Relaxed surfaces of VCsBeO4 (F-43m)

Miller indices refer to the conventional cell with roughly a = 7.7 Å. A slab's termination, or an adsorbate's site, needn't be the most stable one. Unless it was free, the lattice is the bulk crystal's, which may come from another functional.

A (110) slab (4 Be, 4 Cs, 16 O and 4 V atoms), relaxed in r2SCAN:
28
Lattice="5.4576 0 0 0 7.7183 0 0 0 27.3548" pbc="T T F"
O 0 6.719 8.417
Cs 0 3.948 9.4
V 0 0.018 9.676
O 1.392 1.065 9.655
O 4.066 1.065 9.655
Be 2.729 1.701 9.925
O 2.729 3.042 10.733
O 0 6.797 11.133
V 2.729 3.859 12.252
O 1.337 4.834 12.338
O 4.121 4.834 12.338
Be 0 5.786 12.358
Cs 2.729 7.6 12.413
O 2.729 2.761 13.552
O 0 6.62 13.803
Cs 0 3.74 14.942
O 1.392 0.975 15.017
O 4.065 0.975 15.017
Be 2.729 1.926 14.997
V 0 -0.001 15.103
O 2.729 2.938 16.222
O 0 6.901 16.622
Be 0 5.56 17.43
V 2.729 3.877 17.679
O 1.337 4.924 17.7
O 4.121 4.924 17.7
Cs 2.729 0.089 17.955
O 2.729 2.86 18.938

A (110) slab (4 Be, 4 Cs, 16 O and 4 V atoms), relaxed in r2SCAN with the first 14 atoms held:
28
Lattice="5.4576 0 0 0 7.7183 0 0 0 25.9606" pbc="T T F"
Cs 2.729 0 10.919
V 2.729 3.859 10.919
O 1.335 4.845 10.919
O 4.123 4.845 10.919
Be 0 5.789 10.919
O 2.729 2.873 12.313
O 0 6.732 12.253
V 0 0 13.648
O 1.394 0.986 13.648
O 4.063 0.986 13.648
Be 2.729 1.93 13.648
Cs 0 3.859 13.648
O 2.729 2.873 14.982
O 0 6.732 15.042
O 1.425 1.101 7.993
O 4.033 1.101 7.993
Cs 0 3.922 8.204
V 0 0.206 8.334
Be 2.729 1.735 8.45
O 2.729 2.92 9.423
O 0 6.697 9.514
V 2.729 3.873 16.401
O 1.328 4.889 16.354
O 4.13 4.889 16.354
Be 0 5.78 16.415
Cs 2.729 7.664 17.528
O 2.729 2.934 17.734
O 0 6.73 17.653

A (111) slab (3 Be, 3 Cs, 12 O and 3 V atoms), relaxed in r2SCAN with the first 7 atoms held:
21
Lattice="5.4576 0 0 -2.7288 4.7265 0 0 0 28.6344" pbc="T T F"
Be 0 0 12.646
O 0 1.541 13.191
O -1.394 3.956 13.191
O 1.394 3.956 13.191
V 0 3.151 13.76
O 0 3.151 15.468
Cs 0 0 15.988
Be 2.729 1.575 8.584
O 1.403 0.81 8.761
O 4.055 0.81 8.761
O 2.729 3.106 8.761
V 0 0 9.296
O 0 0 11.008
Cs 2.729 1.575 11.617
Be 0 3.151 17.099
O -1.321 2.388 17.675
O 1.321 2.388 17.675
O 0 4.676 17.675
V 2.729 1.575 18.236
O 2.729 1.575 19.915
Cs 0 3.151 20.283
